Relaxed structures: GaSb/In0.1875Al0.25Ga0.5625Sb on GaSb(001)

Each layer is strained to the substrate's lattice, and an alloy is one quasirandom cell.

A superlattice of the two layers (Al7Ga36In5Sb48), relaxed in r2SCAN:
96
Lattice="8.6394 0 0 0 8.6394 0 0 0 37.1913" pbc="T T T"
Ga 4.333 0.024 0.746
Ga 8.63 0.02 0.746
Ga 4.332 4.299 0.797
Ga 8.63 4.297 0.753
Sb 2.161 0.002 2.262
Sb 6.482 0.025 2.291
Sb 2.151 4.316 2.282
Sb 6.491 4.294 2.31
Ga 2.158 2.154 3.805
Ga 6.485 2.154 3.846
Ga 2.159 6.483 3.799
Ga 6.485 6.483 3.798
Sb 4.312 2.157 5.344
Sb 0.002 6.482 5.332
Sb 4.321 6.48 5.327
Sb 0.011 2.156 5.35
Ga 0.004 4.323 6.865
Ga 4.318 4.322 6.863
Ga 0.003 8.635 6.866
Ga 4.318 8.634 6.864
Sb 2.161 4.321 8.393
Sb 6.48 4.319 8.39
Sb 2.159 8.635 8.389
Sb 6.482 8.637 8.386
Ga 2.157 2.155 9.914
Ga 6.483 2.155 9.914
Ga 2.157 6.482 9.914
Ga 6.483 6.482 9.915
Sb 4.319 2.148 11.434
Sb 0.001 2.157 11.447
Sb 0.003 6.48 11.443
Sb 4.318 6.49 11.429
Ga 4.316 4.322 12.928
Ga 0.003 4.322 12.969
Ga 0.002 8.635 12.975
Ga 4.317 8.636 12.976
Sb 2.18 4.321 14.475
Sb 6.458 4.33 14.459
Sb 2.158 8.638 14.513
Sb 6.48 8.628 14.499
Ga 2.177 2.177 16.02
Ga 6.463 2.178 15.976
Ga 2.176 6.461 16.025
Ga 6.461 6.459 16.024
Sb 4.342 2.156 17.547
Sb 8.617 2.24 17.485
Sb 8.638 6.397 17.523
Sb 4.318 6.483 17.587
Al 4.338 0.019 19.136
In 8.612 0.016 19.141
Ga 4.333 4.302 19.079
Ga 8.62 4.3 19.115
Sb 2.177 4.239 20.593
Sb 2.241 0.1 20.728
Sb 6.453 4.318 20.666
Sb 6.388 8.637 20.812
Ga 2.197 2.213 22.28
Al 6.447 2.202 22.285
In 2.193 6.446 22.283
Al 6.437 6.434 22.29
Sb 0.013 2.256 23.77
Sb 4.311 2.182 23.882
Sb 8.555 6.384 23.858
Sb 4.394 6.477 23.971
In 8.631 0.025 25.436
Ga 4.323 4.306 25.447
Ga 8.635 4.296 25.442
Ga 4.322 0.03 25.456
Sb 2.171 4.319 26.97
Sb 6.468 4.301 26.971
Sb 2.241 0.002 27.074
Sb 6.392 0.018 27.082
Ga 6.447 2.198 28.546
Ga 2.193 2.195 28.553
Ga 2.194 6.444 28.556
Al 6.447 6.442 28.555
Sb 8.628 2.236 30.014
Sb 0.009 6.392 30.044
Sb 4.334 2.188 30.121
Sb 4.312 6.453 30.152
Ga 8.631 4.297 31.644
Al 4.332 0.016 31.665
In 8.623 0.01 31.668
Ga 4.328 4.304 31.692
Sb 2.148 4.235 33.176
Sb 6.491 4.318 33.231
Sb 2.244 0.096 33.265
Sb 6.391 8.633 33.331
Ga 2.178 2.19 34.841
Al 6.473 2.182 34.826
In 2.172 6.458 34.84
Al 6.468 6.45 34.836
Sb 0.01 2.162 36.368
Sb 4.321 2.189 36.396
Sb 4.404 6.456 36.485
Sb 8.558 6.475 36.456
